Relaxed crystal structures

Be3SiAs2Te2 (P-4m2), relaxed in r2SCAN+rVV10:
{"group": "P-4m2", "cell": {"a": 3.863, "c": 10.972}, "sites": [["Si", "1a", 0, 0, 0], ["Be", "1d", 0, 0, 0.5], ["Be", "2f", 0.5, 0.5, 0.2357], ["Te", "2g", 0, 0.5, 0.3687], ["As", "2g", 0, 0.5, 0.8709]]}

Be3GeP2Te2 (P-4m2), relaxed in r2SCAN+rVV10:
{"group": "P-4m2", "cell": {"a": 3.815, "c": 10.822}, "sites": [["Ge", "1a", 0, 0, 0], ["Be", "1d", 0, 0, 0.5], ["Be", "2f", 0.5, 0.5, 0.2288], ["Te", "2g", 0, 0.5, 0.3658], ["P", "2g", 0, 0.5, 0.8707]]}

LiAl3Sb2Te2 (P-4m2), relaxed in r2SCAN+rVV10:
{"group": "P-4m2", "cell": {"a": 4.32, "c": 12.581}, "sites": [["Li", "1a", 0, 0, 0], ["Al", "1d", 0, 0, 0.5], ["Al", "2f", 0.5, 0.5, 0.2544], ["Sb", "2g", 0, 0.5, 0.3769], ["Te", "2g", 0, 0.5, 0.8683]]}

Be3SiAs2Te2 (I-42d), relaxed in r2SCAN+rVV10:
{"group": "I-42d", "cell": {"a": 10.944, "c": 21.863}, "sites": [["Si", "16e", 0.1216, 0.1226, 0.0614], ["Be", "16e", 0.3684, 0.3704, 0.0644], ["Be", "16e", 0.1149, 0.6273, 0.0639], ["Be", "16e", 0.6333, 0.121, 0.0606], ["As", "8d", 0.2502, 0.25, 0.125], ["As", "16e", 0.2551, 0.0005, -0.0005], ["As", "8c", 0, 0, 0.1279], ["Te", "8d", 0.754, 0.25, 0.125], ["Te", "16e", 0.2552, -0.0012, 0.5004], ["Te", "8c", 0, 0, 0.374]]}

Be3SiAs2Te2 (Pmma), relaxed in r2SCAN+rVV10:
{"group": "Pmma", "cell": {"a": 3.894, "b": 3.878, "c": 21.789}, "sites": [["Si", "2e", 0.25, 0, 0.0302], ["As", "2f", 0.25, 0.5, 0.0955], ["Be", "2f", 0.25, 0.5, 0.8515], ["Te", "2e", 0.25, 0, 0.7847], ["Be", "2e", 0.25, 0, 0.281], ["Te", "2f", 0.25, 0.5, 0.3469], ["Be", "2f", 0.25, 0.5, 0.5863], ["As", "2e", 0.25, 0, 0.5357]]}
